Relaxed structures: Fm-3m Al(111) on Pnma GeSe(100)

10 cells of Al(111) on 4 of GeSe(100), with [2-31] along [010]; the film is strained by +3.7% and −2.6% in the plane and −0.1% along its normal. The learned potential PET-MAD placed the film on the substrate, for up to three pairs of terminations. DFT then relaxed up to 6 Å on each side of the interface, with the rest of the substrate held and the rest of the film rigid, and the same atoms of each slab alone.

The interface (Al60Ge40Se40), relaxed in r2SCAN+rVV10:
140
Lattice="-7.5709 0 0 -3.7854 -9.1422 0 0 0 53.76" pbc="T T F"
Ge -8.523 -6.323 7.422
Ge -4.737 -6.323 7.422
Ge -4.737 -1.752 7.422
Ge -0.952 -1.752 7.422
Se -6.628 -4.606 7.634
Se -2.842 -4.606 7.634
Se -6.628 -0.035 7.634
Se -2.842 -0.035 7.634
Se -8.519 -6.88 9.895
Se -4.734 -6.88 9.895
Se -8.519 -2.309 9.895
Se -4.734 -2.309 9.895
Ge -10.412 -8.59 10.111
Ge -6.627 -8.59 10.111
Ge -6.627 -4.019 10.111
Ge -2.841 -4.019 10.111
Ge -8.517 -5.103 12.939
Ge -4.732 -5.103 12.939
Ge -4.732 -0.531 12.939
Ge -0.946 -0.531 12.939
Se -6.624 -6.805 13.207
Se -2.839 -6.805 13.207
Se -6.624 -2.234 13.207
Se -2.839 -2.234 13.207
Se -8.517 -9.091 15.435
Se -4.732 -9.091 15.435
Se -8.517 -4.519 15.435
Se -4.732 -4.519 15.435
Ge -10.41 -7.388 15.703
Ge -6.625 -7.388 15.703
Ge -6.624 -2.817 15.703
Ge -2.839 -2.817 15.703
Ge -8.517 -6.325 18.391
Ge -4.732 -6.325 18.391
Ge -4.732 -1.754 18.391
Ge -0.946 -1.754 18.391
Se -6.625 -4.623 18.659
Se -2.839 -4.623 18.659
Se -6.624 -0.052 18.659
Se -2.839 -0.052 18.659
Se -8.517 -6.908 20.887
Se -4.732 -6.908 20.887
Se -8.517 -2.337 20.887
Se -4.732 -2.337 20.887
Ge -10.41 -8.611 21.155
Ge -6.625 -8.611 21.155
Ge -6.625 -4.04 21.155
Ge -2.839 -4.04 21.155
Ge -8.517 -5.103 23.843
Ge -4.732 -5.103 23.843
Ge -4.732 -0.531 23.843
Ge -0.946 -0.531 23.843
Se -6.624 -6.805 24.111
Se -2.839 -6.805 24.111
Se -6.624 -2.234 24.111
Se -2.839 -2.234 24.111
Se -8.517 -9.091 26.339
Se -4.732 -9.091 26.339
Se -8.517 -4.519 26.339
Se -4.732 -4.519 26.339
Ge -10.41 -7.388 26.607
Ge -6.625 -7.388 26.607
Ge -6.624 -2.817 26.607
Ge -2.839 -2.817 26.607
Ge -8.498 -6.278 29.263
Ge -4.714 -6.291 29.321
Ge -4.688 -1.735 29.334
Ge -0.919 -1.737 29.29
Se -2.813 -0.039 29.548
Se -6.587 -4.613 29.594
Se -2.828 -4.593 29.557
Se -6.591 -0.049 29.578
Se -8.512 -6.837 31.798
Se -8.488 -2.272 31.826
Se -4.702 -6.915 31.934
Se -4.679 -2.279 31.922
Ge -10.346 -8.586 32.079
Ge -6.635 -8.609 32.105
Ge -2.795 -4.032 32.108
Ge -6.604 -4.011 32.171
Al -6.364 -0.064 34.832
Al -7.468 -8.318 34.923
Al -4.841 -7.359 34.856
Al -7.114 -5.55 34.919
Al -4.098 -1.907 34.852
Al -1.422 -0.997 34.909
Al -9.743 -6.491 34.975
Al -4.479 -4.639 34.976
Al -1.831 -3.749 34.956
Al -6.754 -2.805 35.002
Al -4.189 -8.953 37.211
Al -9.118 -8.051 37.227
Al -6.464 -7.133 37.234
Al -3.824 -6.216 37.238
Al -6.107 -4.387 37.243
Al -3.446 -3.467 37.241
Al -8.373 -2.546 37.246
Al -5.702 -1.633 37.235
Al -3.06 -0.729 37.203
Al -8.74 -5.302 37.254
Al -5.839 -8.669 39.548
Al -10.76 -7.755 39.548
Al -8.11 -6.841 39.548
Al -5.461 -5.926 39.548
Al -2.811 -5.012 39.548
Al -7.732 -4.098 39.548
Al -5.082 -3.184 39.548
Al -2.432 -2.269 39.548
Al -7.353 -1.355 39.548
Al -4.704 -0.441 39.548
Al -7.479 -8.364 41.842
Al -4.83 -7.45 41.842
Al -9.751 -6.536 41.842
Al -7.101 -5.622 41.842
Al -4.451 -4.707 41.842
Al -1.801 -3.793 41.842
Al -6.722 -2.879 41.842
Al -4.073 -1.965 41.842
Al -1.423 -1.05 41.842
Al -6.344 -0.136 41.842
Al -4.166 -8.948 44.127
Al -9.087 -8.034 44.127
Al -6.437 -7.12 44.127
Al -3.787 -6.206 44.127
Al -8.708 -5.291 44.127
Al -6.058 -4.377 44.127
Al -3.409 -3.463 44.127
Al -8.33 -2.549 44.127
Al -5.68 -1.635 44.127
Al -3.03 -0.72 44.127
Al -5.792 -8.636 46.439
Al -10.713 -7.722 46.439
Al -8.063 -6.808 46.439
Al -5.414 -5.894 46.439
Al -2.764 -4.98 46.439
Al -7.685 -4.065 46.439
Al -5.035 -3.151 46.439
Al -2.385 -2.237 46.439
Al -7.306 -1.323 46.439
Al -4.656 -0.408 46.439

The strained slab of Fm-3m Al(111) alone (Al60), relaxed in r2SCAN+rVV10:
60
Lattice="-7.5709 0 0 -3.7854 -9.1422 0 0 0 25.6" pbc="T T F"
Al -7.462 -8.306 7.039
Al -4.812 -7.391 7.039
Al -9.733 -6.477 7.039
Al -7.083 -5.563 7.039
Al -4.434 -4.649 7.039
Al -1.784 -3.734 7.039
Al -6.705 -2.82 7.039
Al -4.055 -1.906 7.039
Al -1.405 -0.992 7.039
Al -6.326 -0.078 7.039
Al -4.165 -8.935 9.341
Al -9.086 -8.021 9.341
Al -6.436 -7.107 9.341
Al -3.786 -6.192 9.341
Al -8.707 -5.278 9.341
Al -6.057 -4.364 9.341
Al -3.407 -3.45 9.341
Al -8.329 -2.535 9.341
Al -5.679 -1.621 9.341
Al -3.029 -0.707 9.341
Al -5.794 -8.615 11.653
Al -10.715 -7.701 11.653
Al -8.065 -6.787 11.653
Al -5.415 -5.872 11.653
Al -2.765 -4.958 11.653
Al -7.686 -4.044 11.653
Al -5.037 -3.13 11.653
Al -2.387 -2.216 11.653
Al -7.308 -1.301 11.653
Al -4.658 -0.387 11.653
Al -7.434 -8.31 13.947
Al -4.784 -7.396 13.947
Al -9.705 -6.482 13.947
Al -7.055 -5.568 13.947
Al -4.406 -4.653 13.947
Al -1.756 -3.739 13.947
Al -6.677 -2.825 13.947
Al -4.027 -1.911 13.947
Al -1.377 -0.997 13.947
Al -6.298 -0.082 13.947
Al -4.12 -8.894 16.232
Al -9.041 -7.98 16.232
Al -6.391 -7.066 16.232
Al -3.742 -6.152 16.232
Al -8.663 -5.237 16.232
Al -6.013 -4.323 16.232
Al -3.363 -3.409 16.232
Al -8.284 -2.495 16.232
Al -5.634 -1.581 16.232
Al -2.985 -0.666 16.232
Al -5.747 -8.582 18.544
Al -10.668 -7.668 18.544
Al -8.018 -6.754 18.544
Al -5.368 -5.84 18.544
Al -2.718 -4.926 18.544
Al -7.639 -4.011 18.544
Al -4.99 -3.097 18.544
Al -2.34 -2.183 18.544
Al -7.261 -1.269 18.544
Al -4.611 -0.354 18.544
